Relaxed structures from a DFT study of the aqueous cleavage of the Si-N bond of Si(NHSiH3)3-NH2 (a cluster model of silicon nitride) by HF with H3PO4; 3 further explicit waters, its parts already together

They can include metastable forms and fragments. Learned potentials proposed many of the starting structures.

The reactants' complex (1 F, 24 H, 4 N, 7 O, 1 P and 4 Si atoms, singlet), relaxed in B3LYP-D4 in a continuum of water:
41
pbc="F F F"
Si -1.49 -2.985 -0.226
N -1.902 -1.595 0.733
Si -0.923 -0.336 1.32
N -0.988 -0.246 3.015
Si -1.615 -1.45 4.102
N 0.68 -0.412 0.746
Si 2.004 -1.123 1.635
N -1.634 1.213 0.663
F 2.695 -1.258 -3.08
O 1.066 2.138 -2.376
P 0.057 0.94 -2.658
O 0.694 -0.364 -2.171
O -0.058 0.942 -4.234
O -1.296 1.202 -2.069
O 2.124 0.045 -5.41
O -0.37 3.665 1.555
O 1.643 2.335 0.177
H -0.037 -3.232 -0.101
H -1.823 -2.799 -1.661
H -2.248 -4.159 0.273
H -2.903 -1.502 0.926
H -0.591 0.584 3.461
H -0.979 -2.77 3.869
H -3.082 -1.623 3.949
H -1.318 -0.992 5.48
H 0.771 -0.481 -0.283
H 2.399 -0.241 2.758
H 1.663 -2.455 2.194
H 3.135 -1.264 0.688
H -1.525 1.258 -0.387
H -1.2 2.076 1.05
H -2.64 1.282 0.859
H 2.469 -0.518 -4.682
H 1.813 -0.853 -2.663
H 0.762 0.612 -4.723
H 1.935 -0.566 -6.139
H -0.75 4.484 1.199
H 1.003 2.919 0.642
H -0.219 3.841 2.497
H 1.382 1.434 0.466
H 1.294 2.254 -1.396

The products' complex (1 F, 24 H, 4 N, 7 O, 1 P and 4 Si atoms, singlet), relaxed in B3LYP-D4 in a continuum of water:
41
pbc="F F F"
Si 1.269 2.708 -0.972
N 0.242 1.501 -0.274
Si -1.255 0.937 -0.836
N -1.905 -0.182 0.28
Si -3.556 -0.738 0.307
N -2.374 2.133 -1.296
Si -3.163 2.369 -2.825
N 1.122 -1.849 -1.455
F -1.002 0.161 -2.266
O 2.164 -2.503 2.67
P 1.142 -1.506 2.2
O 0.353 -0.981 3.473
O 0.184 -1.984 1.129
O 1.86 -0.159 1.689
O 4.218 -2.964 0.967
O 3.492 -0.729 -0.355
O -1.414 0.91 2.923
H 0.661 3.138 -2.254
H 1.418 3.895 -0.089
H 2.628 2.165 -1.225
H 0.647 0.99 0.519
H -1.216 -0.883 0.616
H -4.457 0.355 0.747
H -3.631 -1.861 1.271
H -4.027 -1.208 -1.022
H -2.594 2.831 -0.583
H -2.215 2.784 -3.891
H -3.829 1.122 -3.276
H -4.176 3.435 -2.642
H 2.036 -1.372 -1.324
H 0.698 -1.969 -0.495
H 5.044 -2.947 1.473
H 1.269 -2.763 -1.894
H -0.341 -0.275 3.288
H 0.505 -1.282 -2.048
H -2.223 0.858 3.455
H 3.496 -2.84 1.639
H 3.929 -1.523 0.052
H 4.198 -0.118 -0.615
H -1.685 0.648 2.012
H 2.487 -0.304 0.924

An intermediate (1 F, 24 H, 4 N, 7 O, 1 P and 4 Si atoms, singlet), relaxed in B3LYP-D4 in a continuum of water:
41
pbc="F F F"
Si 0.334 -3.596 -1.291
N -0.317 -2.199 -0.534
Si 0.539 -0.694 -0.123
N 0.022 0.169 -1.797
Si -1.51 -0.447 -2.528
N 1.533 0.965 0.321
Si 3.237 1.145 -0.221
N 1.23 -1.417 1.56
F 1.968 -1.25 -0.88
O -2.588 -1.425 1.681
P -1.769 -0.039 1.875
O -2.728 1.118 1.852
O -0.949 -0.254 3.122
O -0.834 0.066 0.623
O -0.197 2.946 -0.967
O -2.807 2.65 -0.345
O 1.216 1.426 3.212
H 1.443 -4.24 -0.529
H 0.863 -3.312 -2.65
H -0.753 -4.603 -1.422
H -1.203 -2.346 -0.053
H -0.064 1.196 -1.671
H -1.229 -1.669 -3.302
H -1.935 0.623 -3.467
H -2.551 -0.623 -1.505
H 1.478 1.12 1.349
H 4.05 0.094 0.421
H 3.277 1.082 -1.694
H 3.692 2.479 0.236
H 2.166 -1.102 1.831
H 0.784 0.047 -2.476
H 1.278 -2.437 1.5
H -3.235 -1.39 0.957
H -0.076 3.644 -1.626
H 0.984 1.76 -0.051
H 0.597 -1.19 2.345
H -1.168 2.93 -0.752
H -3.296 3.451 -0.107
H 0.932 2.342 3.349
H -2.802 2.09 0.48
H 0.388 0.888 3.277

An intermediate (1 F, 24 H, 4 N, 7 O, 1 P and 4 Si atoms, singlet), relaxed in B3LYP-D4 in a continuum of water:
41
pbc="F F F"
Si 1.077 -2.026 -1.944
N 0.958 -0.844 -0.578
Si -0.231 -1.171 0.81
N 0.266 -2.381 1.926
Si -0.154 -4.064 1.894
N -1.663 -0.222 0.803
Si -3.18 -0.651 0.088
N 0.708 0.211 1.854
F -1.002 -2.368 -0.171
O 0.708 1.654 -1.792
P 1.378 2.711 -0.949
O 0.6 2.874 0.438
O 1.133 4.09 -1.742
O 2.826 2.526 -0.613
O -2.005 3.055 0.191
O 3.429 0.107 0.492
O -1.936 1.902 -2.273
H -0.15 -1.933 -2.753
H 2.246 -1.574 -2.732
H 1.319 -3.37 -1.396
H 1.918 -0.676 -0.196
H 0.813 -2.103 2.739
H 0.391 -4.78 0.714
H -1.621 -4.295 1.927
H 0.437 -4.669 3.116
H -2.321 1.018 -2.366
H -3.729 -1.925 0.614
H -4.135 0.438 0.416
H -3.116 -0.767 -1.394
H 0.309 0.288 2.796
H 1.709 0.017 1.97
H 3.295 1 0.081
H 0.741 0.092 -1.015
H -1.649 0.7 1.234
H 0.65 1.154 1.436
H -2.316 3.97 0.112
H -0.403 2.978 0.353
H -2.128 2.656 -0.709
H 1.547 4.864 -1.323
H 4.243 -0.241 0.099
H -0.962 1.754 -2.158

An intermediate (1 F, 24 H, 4 N, 7 O, 1 P and 4 Si atoms, singlet), relaxed in B3LYP-D4 in a continuum of water:
41
pbc="F F F"
Si -2.791 2.118 -1.463
N -2.339 0.443 -1.461
Si -1.134 -0.326 -0.504
N 0.488 -0.582 -1.38
Si 0.59 -0.007 -3.095
N -1.309 -1.051 1.043
Si -1.278 -0.341 2.625
N -1.669 -2.1 -1.32
F 2.09 -2.478 1.747
O 0.694 2.565 1.883
P 0.686 2.076 0.469
O 1.899 1.294 -0.004
O 0.534 3.4 -0.435
O -0.599 1.225 0.153
O 3.058 -0.322 1.736
O 2.374 1.426 3.678
O 1.009 -3.263 -0.594
H -1.749 2.997 -2.045
H -3.142 2.639 -0.119
H -3.998 2.213 -2.326
H -2.953 -0.145 -2.022
H 0.791 -1.577 -1.283
H -0.432 -0.731 -3.874
H 1.954 -0.325 -3.564
H 0.35 1.447 -3.062
H -1.586 -2.03 1.069
H -1.881 -1.347 3.537
H -2.076 0.906 2.707
H 0.09 -0.055 3.109
H -1.715 -2.1 -2.343
H -2.598 -2.389 -0.996
H -1.011 -2.847 -1.059
H 2.513 -1.48 1.753
H 1.206 -0.021 -0.853
H 0.49 3.227 -1.39
H 2.64 0.242 1.021
H 2.874 0.202 2.562
H 1.758 1.89 3.05
H 3.09 2.057 3.845
H 1.435 -3.032 0.264
H 1.649 -3.822 -1.06

An intermediate (1 F, 24 H, 4 N, 7 O, 1 P and 4 Si atoms, singlet), relaxed in B3LYP-D4 in a continuum of water:
41
pbc="F F F"
Si 3.126 -0.08 0.039
N 1.906 -1.066 0.769
Si 0.202 -0.794 0.84
N -0.628 0.027 2.123
Si -1.364 -0.415 3.621
N -0.814 -1.548 -0.393
Si -2.542 -1.324 -0.439
N 0.082 -2.561 1.928
F 1.739 2.787 2.919
O 0.101 2.921 1.114
P 0.08 2.216 -0.209
O -1.356 2.409 -0.814
O 1.12 2.864 -1.188
O 0.414 0.718 -0.137
O -1.819 1.4 -3.149
O 1.576 1.545 -3.354
O -0.021 -0.623 -2.928
H 3.186 1.298 0.583
H 4.423 -0.743 0.347
H 3.013 0.016 -1.436
H 2.282 -1.887 1.238
H -0.611 1.043 2.022
H -2.359 -1.503 3.441
H -2.042 0.788 4.161
H -0.386 -0.902 4.634
H -0.573 -2.529 -0.559
H -3.243 -1.994 0.689
H -3.059 -1.906 -1.703
H -2.856 0.117 -0.388
H -0.873 -2.859 2.145
H 0.485 -3.329 1.382
H 0.601 -2.551 2.813
H 1.09 2.821 2.164
H -1.539 2.003 -1.732
H 1.31 2.348 -2.051
H -1.233 0.602 -3.177
H -2.725 1.058 -3.202
H 2.511 1.288 -3.363
H 1.079 0.699 -3.227
H -0.238 -0.954 -2.011
H -0.046 -1.397 -3.509

An intermediate (1 F, 24 H, 4 N, 7 O, 1 P and 4 Si atoms, singlet), relaxed in B3LYP-D4 in a continuum of water:
41
pbc="F F F"
Si -2.183 1.993 -0.6
N -1.574 0.529 -1.257
Si 0.026 -0.211 -0.961
N -0.665 -1.514 0.363
Si -2.444 -1.753 0.378
N -0.067 -1.395 -2.296
Si 1.093 -2.576 -2.726
N 0.973 1.111 -2.089
F 1.604 -0.851 -0.557
O 0.43 2.611 2.287
P 1.133 1.585 1.463
O 2.392 2.233 0.775
O 1.751 0.409 2.328
O 0.199 0.968 0.412
O -1.641 1.402 3.633
O -0.295 -0.928 3.307
O 3.929 0.482 -0.412
H -3.455 2.297 -1.317
H -1.294 3.175 -0.786
H -2.513 1.927 0.847
H -2.068 0.213 -2.088
H -0.199 -2.408 0.173
H -2.94 -2.024 -0.983
H -2.68 -2.959 1.213
H -3.088 -0.599 1.028
H -0.906 -1.384 -2.87
H 2.418 -2.017 -3.119
H 0.572 -3.337 -3.896
H 1.369 -3.568 -1.646
H 1.919 0.814 -2.344
H -0.377 -1.272 1.322
H 1.059 2.034 -1.658
H -0.943 1.92 3.161
H -2.402 1.417 3.031
H 3.2 -0.157 -0.567
H 1.047 -0.164 2.766
H -0.876 -0.153 3.526
H -0.203 -1.446 4.12
H 3.022 1.6 0.298
H 0.459 1.237 -2.964
H 4.22 0.757 -1.295

An intermediate (1 F, 24 H, 4 N, 7 O, 1 P and 4 Si atoms, singlet), relaxed in B3LYP-D4 in a continuum of water:
41
pbc="F F F"
Si 1.814 -2.24 -1.606
N 1.567 -1.188 -0.225
Si 0.198 -1.4 0.892
N 0.24 -2.676 2.066
Si -0.397 -4.27 1.872
N -1.124 -0.29 0.751
Si -2.606 -0.577 -0.077
N 1.099 -0.178 2.18
F -0.574 -2.472 -0.244
O 1.222 1.191 -1.37
P 1.864 2.468 -0.703
O 1.377 2.496 0.798
O 1.193 3.669 -1.463
O 3.339 2.53 -0.769
O -1.162 2.845 1.124
O -1.429 3.477 -1.533
O -1.054 1.258 -2.999
H 0.799 -1.969 -2.649
H 3.153 -1.901 -2.154
H 1.809 -3.685 -1.275
H 2.455 -0.972 0.234
H 0.647 -2.491 2.98
H 0.261 -5.049 0.792
H -1.86 -4.299 1.613
H -0.155 -4.986 3.154
H -1.607 0.495 -2.765
H -3.333 -1.775 0.415
H -3.474 0.61 0.145
H -2.465 -0.745 -1.551
H 0.519 -0.011 3.008
H 1.991 -0.548 2.522
H -1.955 4.18 -1.943
H 1.358 0.28 -0.894
H -1.053 0.639 1.166
H 1.3 0.746 1.771
H -1.371 3.598 1.697
H 0.377 2.644 0.947
H -1.429 3.12 0.214
H 0.182 3.665 -1.505
H -1.491 2.681 -2.126
H -0.225 1.131 -2.489
